Relaxed structures from a DFT study of a free-standing (011) film of 8 cation layers cut from polar orthorhombic (Pca21) HfO2; polar axis c, at +1.5% biaxial strain, with 1 × (OH⁻ added on the positive face and H⁺ added on the negative face) per 38 Å² cell

They can include metastable forms, forms that only their symmetry keeps from distorting, and reference structures, such as a clean host or a free molecule. Many lattices were held, and may come from another functional. Learned potentials proposed many of the starting structures, and made any amorphous part.

A film (2 H, 16 Hf and 33 O atoms), relaxed in r2SCAN+rVV10:
51
Lattice="5.3031 0 0 0 7.2151 0 0 0 29.7" pbc="T T F"
H 4.965 7.188 6.986
O 0.022 6.757 7.76
O 4.105 1.708 9.487
Hf 0.145 0.128 9.612
O 1.351 1.811 9.589
O 3.6 4.41 9.989
O 0.878 5.276 10.002
Hf 0.017 3.386 10.063
Hf 2.81 1.641 11.098
O 4.001 6.976 11.111
Hf 2.493 5.363 11.294
O 1.37 0.1 11.45
O 1.691 3.363 11.74
O 4.521 2.695 11.788
O 3.918 5.141 12.942
Hf 5.109 7.07 12.994
O 1.269 5.454 13.232
O 3.31 0.943 13.26
Hf 0.196 3.602 13.307
O 0.685 1.515 13.832
O 4.065 3.347 14.771
Hf 2.841 5.234 14.776
Hf 2.477 1.689 14.91
O 1.458 3.616 15.017
O 4.61 6.416 14.998
O 1.979 6.912 15.57
O 3.883 1.533 16.504
Hf 5.116 3.386 16.638
Hf 0.172 7.14 16.665
O 1.214 1.794 16.783
O 3.352 4.595 16.782
O 0.674 5.122 17.266
O 4.054 6.907 18.22
Hf 2.797 1.61 18.305
Hf 2.425 5.279 18.407
O 1.406 7.188 18.548
O 4.56 2.82 18.602
O 1.909 3.295 19.049
O 3.834 5.136 20.008
Hf 5.115 6.952 20.022
O 3.368 0.965 20.246
O 1.194 5.36 20.295
Hf 0.067 3.495 20.403
O 0.662 1.471 20.759
Hf 2.709 5.13 21.74
Hf 2.384 1.641 21.797
O 3.875 3.233 21.808
O 4.635 6.231 22.009
O 1.432 3.543 22.094
O 2.14 6.98 22.533
H 5.244 6.483 22.714

A film (2 H, 16 Hf and 33 O atoms), relaxed in r2SCAN+rVV10:
51
Lattice="5.3031 0 0 0 7.2151 0 0 0 29.6" pbc="T T F"
H 0.365 6.203 7.009
O 0.01 6.85 7.615
O 4.081 1.715 9.372
Hf 0.126 0.134 9.478
O 1.332 1.818 9.463
Hf 5.296 3.378 9.947
O 3.58 4.414 9.856
O 0.862 5.267 9.852
Hf 2.783 1.637 10.971
O 3.967 6.971 10.978
Hf 2.466 5.36 11.158
O 1.327 0.095 11.307
O 1.657 3.364 11.611
O 4.484 2.696 11.671
O 3.889 5.14 12.813
Hf 5.076 7.067 12.862
O 3.275 0.934 13.13
O 1.24 5.457 13.101
Hf 0.166 3.603 13.182
O 0.655 1.511 13.702
O 4.034 3.343 14.642
Hf 2.811 5.233 14.646
Hf 2.446 1.686 14.782
O 1.428 3.615 14.889
O 4.58 6.413 14.869
O 1.949 6.909 15.442
O 3.853 1.529 16.375
Hf 5.085 3.383 16.51
Hf 0.142 7.137 16.536
O 1.184 1.791 16.653
O 3.322 4.593 16.652
O 0.645 5.118 17.137
O 4.025 6.903 18.091
Hf 2.767 1.606 18.176
Hf 2.396 5.276 18.278
O 1.377 7.185 18.419
O 4.531 2.816 18.473
O 1.88 3.29 18.921
O 3.805 5.132 19.88
Hf 5.087 6.947 19.892
O 3.339 0.96 20.117
O 1.166 5.357 20.165
Hf 0.038 3.491 20.275
O 0.633 1.466 20.631
Hf 2.68 5.126 21.611
Hf 2.356 1.636 21.668
O 3.846 3.229 21.68
O 4.609 6.22 21.88
O 1.403 3.538 21.963
O 2.116 6.976 22.406
H 5.207 6.481 22.591

A film (2 H, 16 Hf and 33 O atoms), relaxed in r2SCAN+rVV10:
51
Lattice="5.3031 0 0 0 7.2151 0 0 0 29.7" pbc="T T F"
H 4.963 7.195 6.985
O 0.018 6.766 7.761
O 4.098 1.72 9.486
Hf 0.138 0.139 9.612
O 1.343 1.823 9.588
O 3.592 4.421 9.987
O 0.871 5.287 10.001
Hf 0.009 3.398 10.061
Hf 2.803 1.652 11.096
O 3.994 6.987 11.11
Hf 2.486 5.376 11.293
O 1.363 0.112 11.449
O 1.683 3.375 11.739
O 4.512 2.707 11.787
O 3.914 5.155 12.941
Hf 5.104 7.081 12.998
O 1.266 5.467 13.228
O 3.304 0.947 13.26
Hf 0.189 3.616 13.303
O 0.679 1.529 13.828
O 4.053 3.356 14.763
Hf 2.838 5.25 14.775
Hf 2.468 1.7 14.905
O 1.447 3.633 15.017
O 4.611 6.421 15.005
O 1.971 6.922 15.574
O 3.886 1.533 16.488
Hf 5.113 3.396 16.623
Hf 0.167 7.153 16.685
O 1.218 1.81 16.774
O 3.352 4.608 16.78
O 0.669 5.125 17.275
O 4.041 6.93 18.245
Hf 2.8 1.609 18.285
Hf 2.426 5.326 18.393
O 1.41 7.203 18.532
O 4.588 2.786 18.58
O 1.919 3.316 19.047
O 3.912 5.056 19.913
Hf 5.078 6.958 20.104
O 3.355 1.024 20.239
Hf 0.165 3.493 20.326
O 1.258 5.406 20.343
O 0.715 1.476 20.77
Hf 2.893 5.093 21.679
Hf 2.435 1.716 21.805
O 3.952 3.26 21.795
O 4.446 6.39 21.972
O 1.5 3.516 22.072
O 1.951 6.998 22.638
H 0.982 6.858 22.715
